Relaxed structures: P-3m1 SrMg2Sb2(0001) on Pnma SrCaGe(001)

2 cells of SrMg2Sb2(0001) on 1 of SrCaGe(001), with [11-20] along [010]; the film is strained by +4.4% and −0.9% in the plane and −0.9% along its normal. The learned potential PET-MAD placed the film on the substrate, for up to three pairs of terminations. DFT then relaxed up to 6 Å on each side of the interface, with the rest of the substrate held and the rest of the film rigid, and the same atoms of each slab alone.

The interface (10 Ca, 10 Ge, 12 Mg, 12 Sb and 16 Sr atoms), relaxed in r2SCAN+rVV10:
60
Lattice="4.9227 0 0 0 8.089 0 0 0 57.6" pbc="T T F"
Sr 3.694 3.718 6.67
Ge 1.229 1.967 7.504
Ca 1.225 7.097 7.487
Ca 3.692 1.132 8.971
Ge 3.687 6.144 9.106
Sr 1.23 3.943 9.903
Sr 1.232 7.968 11.174
Ge 3.692 2.159 11.861
Ca 3.692 5.239 12.151
Ca 1.231 2.85 13.504
Ge 1.231 5.931 13.794
Sr 3.692 0.174 14.459
Sr 3.692 4.219 15.754
Ge 1.231 1.886 16.418
Ca 1.231 6.894 16.709
Ca 3.692 1.195 18.062
Ge 3.692 6.203 18.352
Sr 1.231 3.87 19.017
Sr 1.231 7.915 20.311
Ge 3.692 2.159 20.976
Ca 3.692 5.239 21.266
Ca 1.231 2.85 22.62
Ge 1.231 5.931 22.91
Sr 3.692 0.133 23.587
Sr 3.692 4.16 24.841
Ge 1.23 1.949 25.623
Ca 1.23 6.967 25.813
Ge 3.691 6.138 27.13
Ca 3.691 1.163 27.229
Sr 1.23 4.202 28.301
Mg 3.691 6.588 29.614
Mg 1.229 0.729 30.012
Sb 3.691 2.165 30.394
Sb 1.229 6.259 31.098
Sr 1.23 3.526 32.814
Sr 3.691 7.65 32.962
Sb 1.23 0.859 34.867
Sb 3.691 4.904 34.867
Mg 3.691 2.176 35.743
Mg 1.23 6.221 35.743
Mg 1.232 0.88 37.757
Mg 3.693 4.925 37.757
Sb 3.69 2.199 38.634
Sb 1.229 6.244 38.634
Sr 1.23 3.549 40.628
Sr 3.692 7.594 40.628
Sb 1.23 0.859 42.621
Sb 3.691 4.904 42.621
Mg 3.691 2.176 43.498
Mg 1.23 6.221 43.498
Mg 1.232 0.88 45.511
Mg 3.693 4.925 45.511
Sb 3.69 2.199 46.388
Sb 1.229 6.244 46.388
Sr 1.232 3.531 48.354
Sr 3.694 7.576 48.354
Sb 1.227 0.853 50.447
Sb 3.688 4.897 50.447
Mg 3.686 2.165 50.955
Mg 1.225 6.21 50.955

The strained slab of P-3m1 SrMg2Sb2(0001) alone (12 Mg, 12 Sb and 6 Sr atoms), relaxed in r2SCAN+rVV10:
30
Lattice="4.9227 0 0 0 8.089 0 0 0 34.56" pbc="T T F"
Mg 1.229 0.908 6.955
Mg 3.689 4.953 6.954
Sb 3.69 2.22 7.463
Sb 1.228 6.266 7.46
Sr 1.23 3.587 9.552
Sr 3.694 7.63 9.555
Sb 1.23 0.873 11.518
Sb 3.692 4.917 11.518
Mg 3.692 2.19 12.394
Mg 1.231 6.234 12.394
Mg 1.233 0.894 14.408
Mg 3.694 4.938 14.408
Sb 3.691 2.213 15.285
Sb 1.23 6.257 15.285
Sr 1.231 3.563 17.279
Sr 3.692 7.608 17.279
Sb 1.23 0.873 19.272
Sb 3.692 4.917 19.272
Mg 3.692 2.19 20.149
Mg 1.231 6.234 20.149
Mg 1.233 0.894 22.162
Mg 3.694 4.938 22.162
Sb 3.691 2.213 23.039
Sb 1.23 6.257 23.039
Sr 1.233 3.545 25.005
Sr 3.694 7.59 25.005
Sb 1.227 0.867 27.098
Sb 3.689 4.911 27.098
Mg 3.687 2.179 27.606
Mg 1.225 6.224 27.606
